Relaxed structures: Fm-3m Cu(110) on R-3c AlF3(01-12)

8 cells of Cu(110) on 3 of AlF3(01-12), with [1-10] along [01-1-1]; the film is strained by +0.8% and −1.0% in the plane and +0.1% along its normal. The learned potential PET-MAD placed the film on the substrate, for up to three pairs of terminations. DFT then relaxed up to 6 Å on each side of the interface, with the rest of the substrate held and the rest of the film rigid, and the same atoms of each slab alone.

The strained slab of Fm-3m Cu(110) alone (Cu80), relaxed in r2SCAN+rVV10:
80
Lattice="0 4.9969 0 -14.3854 0 0 0 0 25.6" pbc="T T F"
Cu -11.69 2.426 7.221
Cu -8.092 2.426 7.221
Cu -4.499 2.427 7.221
Cu -0.901 2.426 7.221
Cu -11.69 4.925 7.221
Cu -8.092 4.925 7.221
Cu -4.499 4.925 7.221
Cu -0.901 4.925 7.221
Cu -13.488 1.178 8.348
Cu -9.891 1.178 8.348
Cu -2.699 1.178 8.348
Cu -13.488 3.676 8.348
Cu -9.891 3.676 8.348
Cu -2.699 3.676 8.348
Cu -6.295 1.178 8.35
Cu -6.295 3.676 8.35
Cu -11.689 2.428 9.661
Cu -8.094 2.428 9.662
Cu -4.496 2.428 9.662
Cu -0.901 2.428 9.661
Cu -11.689 4.927 9.661
Cu -8.094 4.927 9.662
Cu -4.496 4.927 9.662
Cu -0.901 4.927 9.661
Cu -13.488 1.18 10.9
Cu -9.892 1.18 10.9
Cu -6.295 1.18 10.9
Cu -2.698 1.18 10.9
Cu -13.488 3.678 10.9
Cu -9.892 3.678 10.9
Cu -6.295 3.678 10.9
Cu -2.698 3.678 10.9
Cu -11.69 2.429 12.16
Cu -8.093 2.429 12.16
Cu -4.497 2.429 12.16
Cu -0.9 2.429 12.16
Cu -11.69 4.928 12.16
Cu -8.093 4.928 12.16
Cu -4.497 4.928 12.16
Cu -0.9 4.928 12.16
Cu -13.488 1.18 13.423
Cu -9.891 1.18 13.423
Cu -6.295 1.18 13.423
Cu -2.699 1.18 13.423
Cu -13.488 3.679 13.423
Cu -9.891 3.679 13.423
Cu -6.295 3.679 13.423
Cu -2.699 3.679 13.423
Cu -11.69 2.43 14.661
Cu -8.093 2.43 14.661
Cu -4.497 2.43 14.661
Cu -0.901 2.43 14.661
Cu -11.69 4.928 14.661
Cu -8.093 4.928 14.661
Cu -4.497 4.928 14.661
Cu -0.901 4.928 14.661
Cu -13.488 1.182 15.895
Cu -9.892 1.182 15.895
Cu -6.295 1.182 15.895
Cu -2.699 1.182 15.895
Cu -13.488 3.68 15.895
Cu -9.892 3.68 15.895
Cu -6.295 3.68 15.895
Cu -2.699 3.68 15.895
Cu -11.691 2.428 17.192
Cu -8.095 2.428 17.192
Cu -4.498 2.428 17.192
Cu -0.902 2.428 17.192
Cu -11.691 4.926 17.192
Cu -8.095 4.926 17.192
Cu -4.498 4.926 17.192
Cu -0.902 4.926 17.192
Cu -13.49 1.177 18.324
Cu -9.893 1.177 18.324
Cu -6.297 1.177 18.324
Cu -2.701 1.177 18.324
Cu -13.49 3.675 18.324
Cu -9.893 3.675 18.324
Cu -6.297 3.675 18.324
Cu -2.701 3.675 18.324
